Relaxed surfaces of ScBiSe3 (Pnma)

Miller indices refer to the conventional cell with roughly a = 9.5 Å, b = 4.0 Å, c = 13.9 Å. A slab's termination, or an adsorbate's site, needn't be the most stable one. Unless it was free, the lattice is the bulk crystal's, which may come from another functional.

A (001) slab (8 Bi, 8 Sc and 24 Se atoms), relaxed in r2SCAN+rVV10 with the first 22 atoms held:
40
Lattice="3.9775 0 0 0 9.7944 0 0 0 41.0972" pbc="T T F"
Se 2.983 2.054 13.241
Se 2.983 6.951 14.252
Bi 0.994 5.226 15.046
Se 0.994 9.701 15.577
Sc 2.983 8.258 16.644
Se 2.983 3.265 16.763
Se 0.994 6.529 17.532
Sc 0.994 1.537 17.651
Se 2.983 0.093 18.719
Bi 2.983 4.569 19.249
Se 0.994 2.843 20.043
Se 0.994 7.74 21.054
Bi 2.983 9.466 21.848
Se 2.983 4.99 22.379
Sc 0.994 6.434 23.446
Se 0.994 1.632 23.565
Se 2.983 8.163 24.335
Sc 2.983 3.361 24.453
Se 0.994 4.804 25.521
Bi 0.994 0.328 26.051
Se 2.983 2.054 26.845
Se 2.983 6.951 27.856
Se 0.994 7.847 7.385
Bi 2.983 9.423 8.471
Se 2.983 4.862 8.679
Sc 0.994 6.306 9.659
Se 0.994 1.618 10.006
Sc 2.983 3.401 10.833
Se 2.983 8.026 10.762
Se 0.994 4.832 11.893
Bi 0.994 0.322 12.488
Bi 0.994 5.219 28.609
Se 0.994 9.729 29.205
Se 2.983 3.129 30.335
Sc 2.983 8.298 30.264
Se 0.994 6.516 31.091
Sc 0.994 1.409 31.438
Se 2.983 9.759 32.418
Bi 2.983 4.526 32.626
Se 0.994 2.95 33.713
